Relaxed structures: GaN/In0.25Al0.4375Ga0.3125N on GaN(10−10)

Each layer is strained to the substrate's lattice, and an alloy is one quasirandom cell.

A superlattice of the two layers (Al14Ga42In8N64), relaxed in r2SCAN:
128
Lattice="10.362 0 0 0 6.364 0 0 0 22.3433" pbc="T T T"
N 0.68 1.579 0.897
Ga 3.851 1.59 0.881
Ga 9.097 1.59 0.886
N 0.708 4.791 0.851
Ga 3.836 4.773 0.873
Ga 9.117 4.774 0.909
N 5.791 1.589 1.051
N 5.774 4.774 1.055
N 3.236 0.001 1.819
N 8.428 0 1.809
Ga 1.293 3.188 1.811
N 3.232 3.181 1.816
N 8.431 3.182 1.81
Ga 1.298 6.362 1.832
Ga 6.465 3.184 1.904
Ga 6.463 6.362 1.91
Ga 9.059 0 3.661
N 0.651 3.186 3.653
Ga 3.877 3.183 3.666
N 5.828 3.183 3.727
Ga 9.061 3.183 3.661
N 0.648 6.362 3.663
Ga 3.879 6.363 3.668
N 5.829 6.363 3.732
Ga 1.289 1.591 4.581
N 3.239 1.591 4.594
Ga 6.466 1.592 4.625
N 8.42 1.591 4.574
Ga 1.287 4.774 4.591
N 3.238 4.773 4.597
Ga 6.468 4.772 4.63
N 8.423 4.773 4.59
N 0.652 1.587 6.422
Ga 3.871 1.589 6.445
N 5.822 1.59 6.449
Ga 9.062 1.591 6.408
N 0.647 4.778 6.431
Ga 3.874 4.774 6.447
Ga 9.057 4.774 6.437
N 5.827 4.774 6.459
N 8.421 0.017 7.341
Ga 1.286 3.181 7.341
N 8.416 3.166 7.335
Ga 1.283 0.003 7.365
Ga 6.464 0.005 7.364
N 3.236 3.182 7.374
Ga 6.463 3.177 7.36
N 3.233 6.363 7.38
Ga 3.863 0.006 9.231
N 5.812 0.016 9.189
Ga 9.054 0.021 9.182
N 0.643 3.188 9.166
Ga 3.866 3.174 9.224
N 5.813 3.164 9.186
Ga 9.052 3.162 9.174
N 0.651 6.363 9.221
N 8.35 4.774 9.966
Ga 1.25 1.621 10.138
Ga 6.474 1.591 10.11
Ga 1.327 4.75 10.106
Ga 6.415 4.771 10.082
N 3.209 1.591 10.168
N 8.437 1.591 10.198
N 3.283 4.77 10.197
N 5.832 1.592 11.925
N 0.758 4.634 11.937
N 5.81 4.766 11.93
Ga 3.895 1.598 12.004
Al 9.011 1.61 12.028
N 0.54 1.745 11.954
Al 3.893 4.752 12.011
In 9.015 4.761 11.959
In 1.301 0.03 12.919
Ga 6.433 0.009 12.874
Al 1.318 3.169 12.914
N 3.213 3.202 12.938
Ga 6.414 3.169 12.877
N 3.406 6.324 12.948
N 8.423 0.119 13.04
N 8.355 3.066 13.009
N 5.622 3.195 14.61
N 5.686 6.348 14.629
Al 9.119 0.012 14.814
N 0.772 3.142 14.766
Al 3.773 3.18 14.771
Ga 9.162 3.174 14.78
Al 3.844 6.356 14.788
N 0.634 0.048 14.92
N 8.533 1.573 15.631
Al 1.351 1.578 15.744
N 3.27 1.58 15.743
In 6.424 1.605 15.693
N 3.255 4.776 15.717
In 6.498 4.755 15.69
Ga 1.282 4.792 15.764
N 8.63 4.799 15.779
N 0.829 1.476 17.534
Al 3.865 1.572 17.617
Ga 3.883 4.777 17.609
Al 9.065 4.792 17.65
N 0.589 4.911 17.595
N 5.775 1.584 17.706
In 9.075 1.578 17.651
N 5.813 4.77 17.677
Al 1.341 6.359 18.531
N 3.227 0.018 18.553
N 3.412 3.145 18.569
In 1.314 3.212 18.6
Ga 6.437 3.193 18.596
N 8.372 6.226 18.648
Ga 6.419 6.346 18.59
N 8.443 3.322 18.688
N 5.698 3.187 20.348
N 5.639 6.355 20.324
Al 3.851 3.182 20.411
N 0.766 6.327 20.37
Ga 9.164 6.333 20.428
Al 3.785 6.357 20.387
Al 9.122 3.208 20.474
N 0.631 3.22 20.599
N 3.271 1.593 21.322
N 8.607 1.61 21.333
N 3.214 4.765 21.316
Ga 1.306 1.58 21.391
In 6.477 1.573 21.396
Al 1.306 4.786 21.39
In 6.48 4.788 21.411
N 8.596 4.751 21.394
